Relaxed surfaces of Nb2O5 (C2/m)

Miller indices refer to the conventional cell with roughly a = 29.0 Å, b = 3.8 Å, c = 17.9 Å, beta = 125.1°. A slab's termination, or an adsorbate's site, needn't be the most stable one. Unless it was free, the lattice is the bulk crystal's, which may come from another functional.

A (001) slab (16 Nb and 40 O atoms), relaxed in r2SCAN:
56
Lattice="3.7997 0 0 -1.8998 14.3767 0 0 0 27.6778" pbc="T T F"
O 0 7.228 7.53
O 0 11.347 7.533
O 1.9 1.254 7.614
O 0 2.941 7.615
O 1.9 5.233 7.575
O 1.9 13.339 7.573
O 1.9 9.287 7.756
Nb 0 0.698 8.041
Nb 1.9 3.497 8.042
Nb 1.9 7.379 8.031
Nb 1.9 11.194 8.033
O 0 0.745 9.807
O 1.9 3.45 9.808
O 1.9 7.232 9.785
O 1.9 11.343 9.788
O 1.9 9.288 11.726
O 1.9 1.213 11.777
O 0 2.984 11.777
O 0 7.201 11.753
O 0 11.377 11.758
Nb 0 0.678 11.947
Nb 1.9 3.519 11.949
O 1.9 5.287 11.882
Nb 1.9 7.406 11.936
Nb 1.9 11.169 11.938
O 1.9 13.287 11.882
O 0 0.885 13.839
O 1.9 3.313 13.839
O 1.9 7.386 13.837
O 1.9 11.188 13.84
Nb 0 0.679 15.729
Nb 1.9 3.52 15.731
Nb 1.9 7.405 15.74
Nb 1.9 11.169 15.742
O 1.9 5.288 15.796
O 1.9 13.287 15.796
O 1.9 1.214 15.901
O 0 2.985 15.901
O 0 7.198 15.92
O 0 11.374 15.925
O 1.9 9.287 15.952
O 0 0.748 17.869
O 1.9 3.453 17.87
O 1.9 7.232 17.89
O 1.9 11.342 17.893
Nb 0 0.7 19.636
Nb 1.9 3.5 19.637
Nb 1.9 7.38 19.645
Nb 1.9 11.196 19.647
O 1.9 9.287 19.921
O 1.9 1.257 20.063
O 0 2.943 20.064
O 1.9 5.235 20.105
O 0 7.228 20.145
O 0 11.347 20.147
O 1.9 13.342 20.102

A (001) slab with CO added as an adsorbate (1 C, 32 Nb and 81 O atoms), relaxed in r2SCAN with the first 60 atoms held:
114
Lattice="7.5994 0 0 -1.8998 14.3767 0 0 0 27.6778" pbc="T T F"
O 1.9 5.233 6.325
O 5.7 5.233 6.325
O 0 7.228 6.28
O 3.8 7.228 6.28
O 0 11.347 6.283
O 3.8 11.347 6.283
O 1.9 13.339 6.323
O 5.7 13.339 6.323
O 1.9 1.254 6.364
O 5.7 1.254 6.364
O 0 2.941 6.365
O 3.8 2.941 6.365
O 1.9 9.287 6.506
O 5.7 9.287 6.506
Nb 0 0.698 6.791
Nb 3.8 0.698 6.791
Nb 1.9 3.497 6.792
Nb 5.7 3.497 6.792
Nb 1.9 7.379 6.781
Nb 5.7 7.379 6.781
Nb 1.9 11.194 6.783
Nb 5.7 11.194 6.783
O 1.9 7.232 8.535
O 5.7 7.232 8.535
O 1.9 11.343 8.538
O 5.7 11.343 8.538
O 0 0.745 8.557
O 3.8 0.745 8.557
O 1.9 3.45 8.558
O 5.7 3.45 8.558
O 1.9 1.213 10.527
O 5.7 1.213 10.527
O 0 2.984 10.527
O 3.8 2.984 10.527
O 0 7.201 10.503
O 3.8 7.201 10.503
O 1.9 9.288 10.476
O 5.7 9.288 10.476
O 0 11.377 10.508
O 3.8 11.377 10.508
O 1.9 5.287 10.632
O 5.7 5.287 10.632
O 1.9 13.287 10.632
O 5.7 13.287 10.632
Nb 0 0.678 10.697
Nb 3.8 0.678 10.697
Nb 1.9 3.519 10.699
Nb 5.7 3.519 10.699
Nb 1.9 7.406 10.686
Nb 5.7 7.406 10.686
Nb 1.9 11.169 10.688
Nb 5.7 11.169 10.688
O 0 0.885 12.589
O 3.8 0.885 12.589
O 1.9 3.313 12.589
O 5.7 3.313 12.589
O 1.9 7.386 12.587
O 5.7 7.386 12.587
O 1.9 11.188 12.59
O 5.7 11.188 12.59
Nb 0.011 0.684 14.491
Nb 3.811 0.68 14.477
Nb 1.911 3.525 14.478
Nb 5.71 3.523 14.478
O 1.914 5.293 14.539
O 5.708 5.292 14.539
Nb 1.828 7.409 14.489
Nb 5.628 7.407 14.489
Nb 1.829 11.173 14.49
Nb 5.629 11.171 14.49
O 1.914 13.287 14.542
O 3.808 2.986 14.646
O 5.708 13.293 14.568
O 1.909 1.216 14.652
O 5.708 1.219 14.652
O 0.009 2.992 14.65
O -0.004 7.198 14.678
O 3.796 7.204 14.678
O 1.897 9.29 14.702
O 5.704 9.288 14.693
O -0.003 11.386 14.677
O 3.797 11.38 14.678
O 3.807 0.741 16.611
O 0.006 0.782 16.644
O 1.914 3.463 16.613
O 5.698 3.463 16.614
O 1.909 7.23 16.639
O 5.709 7.23 16.641
O 1.909 11.343 16.644
O 5.711 11.304 16.638
Nb 0.008 0.691 18.419
Nb 3.807 0.699 18.376
Nb 1.908 3.502 18.379
Nb 5.707 3.499 18.379
Nb 1.91 7.376 18.393
Nb 5.71 7.364 18.396
Nb 1.91 11.192 18.397
Nb 5.711 11.17 18.392
O 1.909 9.284 18.671
O 5.712 9.27 18.691
O 1.918 1.261 18.802
O 5.697 1.262 18.802
O 3.807 2.943 18.813
O 0.008 2.961 18.803
O 5.709 13.309 18.807
O 1.915 5.234 18.856
O 5.703 5.232 18.862
O 0.012 7.219 18.894
O 3.809 7.224 18.895
O 0.01 11.337 18.902
O 3.812 11.335 18.9
O 1.91 13.341 18.861
C 0.009 0.665 21.059
O 0.012 0.458 22.163

A (001) slab (32 Nb and 80 O atoms), relaxed in r2SCAN with the first 60 atoms held:
112
Lattice="7.5994 0 0 -1.8998 14.3767 0 0 0 27.6778" pbc="T T F"
O 1.9 5.233 6.325
O 5.7 5.233 6.325
O 0 7.228 6.28
O 3.8 7.228 6.28
O 0 11.347 6.283
O 3.8 11.347 6.283
O 1.9 13.339 6.323
O 5.7 13.339 6.323
O 1.9 1.254 6.364
O 5.7 1.254 6.364
O 0 2.941 6.365
O 3.8 2.941 6.365
O 1.9 9.287 6.506
O 5.7 9.287 6.506
Nb 0 0.698 6.791
Nb 3.8 0.698 6.791
Nb 1.9 3.497 6.792
Nb 5.7 3.497 6.792
Nb 1.9 7.379 6.781
Nb 5.7 7.379 6.781
Nb 1.9 11.194 6.783
Nb 5.7 11.194 6.783
O 1.9 7.232 8.535
O 5.7 7.232 8.535
O 1.9 11.343 8.538
O 5.7 11.343 8.538
O 0 0.745 8.557
O 3.8 0.745 8.557
O 1.9 3.45 8.558
O 5.7 3.45 8.558
O 1.9 1.213 10.527
O 5.7 1.213 10.527
O 0 2.984 10.527
O 3.8 2.984 10.527
O 0 7.201 10.503
O 3.8 7.201 10.503
O 1.9 9.288 10.476
O 5.7 9.288 10.476
O 0 11.377 10.508
O 3.8 11.377 10.508
O 1.9 5.287 10.632
O 5.7 5.287 10.632
O 1.9 13.287 10.632
O 5.7 13.287 10.632
Nb 0 0.678 10.697
Nb 3.8 0.678 10.697
Nb 1.9 3.519 10.699
Nb 5.7 3.519 10.699
Nb 1.9 7.406 10.686
Nb 5.7 7.406 10.686
Nb 1.9 11.169 10.688
Nb 5.7 11.169 10.688
O 0 0.885 12.589
O 3.8 0.885 12.589
O 1.9 3.313 12.589
O 5.7 3.313 12.589
O 1.9 7.386 12.587
O 5.7 7.386 12.587
O 1.9 11.188 12.59
O 5.7 11.188 12.59
Nb 0.011 0.678 14.479
Nb 3.811 0.678 14.479
Nb 1.911 3.52 14.48
Nb 5.71 3.52 14.48
O 1.914 5.288 14.545
O 5.708 5.288 14.545
Nb 1.83 7.406 14.49
Nb 5.63 7.406 14.49
Nb 1.829 11.17 14.492
Nb 5.63 11.169 14.492
O 1.915 13.286 14.545
O 5.708 13.287 14.546
O 1.909 1.212 14.65
O 5.709 1.214 14.651
O 0.009 2.986 14.651
O 3.809 2.984 14.651
O -0.002 7.192 14.675
O 3.797 7.199 14.675
O 1.896 9.287 14.701
O 5.706 9.287 14.7
O -0.002 11.383 14.678
O 3.797 11.375 14.679
O 0.009 0.748 16.62
O 3.809 0.745 16.62
O 1.908 3.451 16.62
O 5.709 3.451 16.62
O 1.913 7.231 16.639
O 5.712 7.233 16.639
O 1.912 11.342 16.641
O 5.713 11.339 16.641
Nb 0.012 0.698 18.386
Nb 3.812 0.698 18.387
Nb 1.912 3.497 18.387
Nb 5.712 3.497 18.387
Nb 1.915 7.379 18.393
Nb 5.715 7.378 18.394
Nb 1.915 11.194 18.396
Nb 5.714 11.193 18.396
O 1.916 9.286 18.67
O 5.716 9.285 18.673
O 1.912 1.254 18.814
O 5.711 1.255 18.814
O 0.012 2.94 18.814
O 3.812 2.941 18.814
O 1.914 5.232 18.853
O 5.714 5.232 18.854
O 0.016 7.226 18.893
O 3.816 7.226 18.893
O 0.016 11.345 18.896
O 3.816 11.345 18.896
O 1.915 13.339 18.854
O 5.714 13.339 18.851

A (001) slab (32 Nb and 80 O atoms), relaxed in HSE06+D4 with the first 60 atoms held:
112
Lattice="7.5994 0 0 -1.8998 14.3767 0 0 0 27.6778" pbc="T T F"
O 1.9 5.233 6.325
O 5.7 5.233 6.325
O 0 7.228 6.28
O 3.8 7.228 6.28
O 0 11.347 6.283
O 3.8 11.347 6.283
O 1.9 13.339 6.323
O 5.7 13.339 6.323
O 1.9 1.254 6.364
O 5.7 1.254 6.364
O 0 2.941 6.365
O 3.8 2.941 6.365
O 1.9 9.287 6.506
O 5.7 9.287 6.506
Nb 0 0.698 6.791
Nb 3.8 0.698 6.791
Nb 1.9 3.497 6.792
Nb 5.7 3.497 6.792
Nb 1.9 7.379 6.781
Nb 5.7 7.379 6.781
Nb 1.9 11.194 6.783
Nb 5.7 11.194 6.783
O 1.9 7.232 8.535
O 5.7 7.232 8.535
O 1.9 11.343 8.538
O 5.7 11.343 8.538
O 0 0.745 8.557
O 3.8 0.745 8.557
O 1.9 3.45 8.558
O 5.7 3.45 8.558
O 1.9 1.213 10.527
O 5.7 1.213 10.527
O 0 2.984 10.527
O 3.8 2.984 10.527
O 0 7.201 10.503
O 3.8 7.201 10.503
O 1.9 9.288 10.476
O 5.7 9.288 10.476
O 0 11.377 10.508
O 3.8 11.377 10.508
O 1.9 5.287 10.632
O 5.7 5.287 10.632
O 1.9 13.287 10.632
O 5.7 13.287 10.632
Nb 0 0.678 10.697
Nb 3.8 0.678 10.697
Nb 1.9 3.519 10.699
Nb 5.7 3.519 10.699
Nb 1.9 7.406 10.686
Nb 5.7 7.406 10.686
Nb 1.9 11.169 10.688
Nb 5.7 11.169 10.688
O 0 0.885 12.589
O 3.8 0.885 12.589
O 1.9 3.313 12.589
O 5.7 3.313 12.589
O 1.9 7.386 12.587
O 5.7 7.386 12.587
O 1.9 11.188 12.59
O 5.7 11.188 12.59
Nb 0.004 0.675 14.463
Nb 3.804 0.675 14.463
Nb 1.898 3.524 14.464
Nb 5.697 3.524 14.464
O 1.893 5.281 14.525
O 5.693 5.281 14.525
Nb 2.008 7.413 14.471
Nb 5.808 7.413 14.471
Nb 1.792 11.164 14.473
Nb 5.592 11.164 14.473
O 1.909 13.294 14.526
O 5.709 13.294 14.526
O 1.902 1.208 14.626
O 5.702 1.208 14.626
O -0.001 2.991 14.627
O 3.799 2.991 14.627
O 0.005 7.211 14.651
O 3.805 7.211 14.651
O 1.901 9.288 14.665
O 5.701 9.288 14.665
O -0.004 11.365 14.654
O 3.795 11.365 14.654
O 0 0.75 16.588
O 3.8 0.75 16.588
O 1.899 3.448 16.588
O 5.699 3.448 16.588
O 1.891 7.243 16.605
O 5.691 7.243 16.605
O 1.909 11.332 16.608
O 5.708 11.332 16.608
Nb 0.001 0.7 18.337
Nb 3.8 0.7 18.337
Nb 1.899 3.498 18.338
Nb 5.699 3.498 18.338
Nb 1.893 7.387 18.343
Nb 5.693 7.387 18.343
Nb 1.907 11.188 18.345
Nb 5.707 11.188 18.345
O 1.9 9.287 18.614
O 5.7 9.287 18.614
O 1.9 1.258 18.752
O 5.7 1.258 18.752
O 0 2.941 18.752
O 3.799 2.941 18.752
O 1.898 5.226 18.784
O 5.698 5.226 18.784
O -0.004 7.235 18.82
O 3.796 7.235 18.82
O 0.004 11.34 18.822
O 3.804 11.34 18.822
O 1.902 13.349 18.784
O 5.702 13.349 18.784

A (20-1) slab (16 Nb and 40 O atoms), relaxed in r2SCAN:
56
Lattice="3.7997 0 0 1.8998 15.0909 0 0 0 30.2577" pbc="T T F"
O 3.8 13.631 7.348
Nb 1.9 13.323 7.953
O 1.9 11.579 8.249
O 3.8 9.622 8.548
Nb 1.9 9.574 9.091
O 1.9 7.684 9.268
O 1.9 14.147 9.538
O 3.8 5.727 9.738
Nb 1.9 5.964 10.168
O 1.9 3.864 10.284
O 1.9 10.157 10.756
O 3.8 1.763 10.924
Nb 1.9 2.323 11.239
O 1.9 0.087 11.328
Nb 1.9 14.61 11.62
O 1.9 6.415 11.879
O 1.9 12.885 12.008
O 3.8 11.01 12.518
Nb 1.9 10.831 12.772
O 1.9 2.807 12.946
O 1.9 8.994 13.266
O 3.8 0.233 13.383
O 3.8 6.955 13.729
Nb 1.9 7.188 13.855
O 1.9 5.123 14.437
O 1.9 11.498 14.537
O 3.8 2.872 14.959
Nb 1.9 3.438 14.972
Nb 3.8 0.561 15.285
O 1.9 1.127 15.299
O 1.9 7.592 15.72
O 1.9 13.968 15.821
Nb 1.9 11.902 16.402
O 3.8 12.135 16.528
O 1.9 3.766 16.874
O 1.9 10.096 16.992
O 3.8 1.193 17.312
Nb 1.9 8.259 17.486
O 3.8 8.08 17.74
O 1.9 6.205 18.25
O 1.9 12.675 18.379
Nb 1.9 4.48 18.638
O 3.8 3.912 18.93
Nb 3.8 1.676 19.019
O 1.9 2.236 19.334
O 1.9 8.933 19.502
O 3.8 0.135 19.973
Nb 1.9 13.126 20.09
O 3.8 13.363 20.52
O 1.9 4.943 20.72
O 1.9 11.406 20.99
Nb 1.9 9.516 21.166
O 3.8 9.468 21.71
O 1.9 7.511 22.009
Nb 1.9 5.768 22.305
O 3.8 5.459 22.909
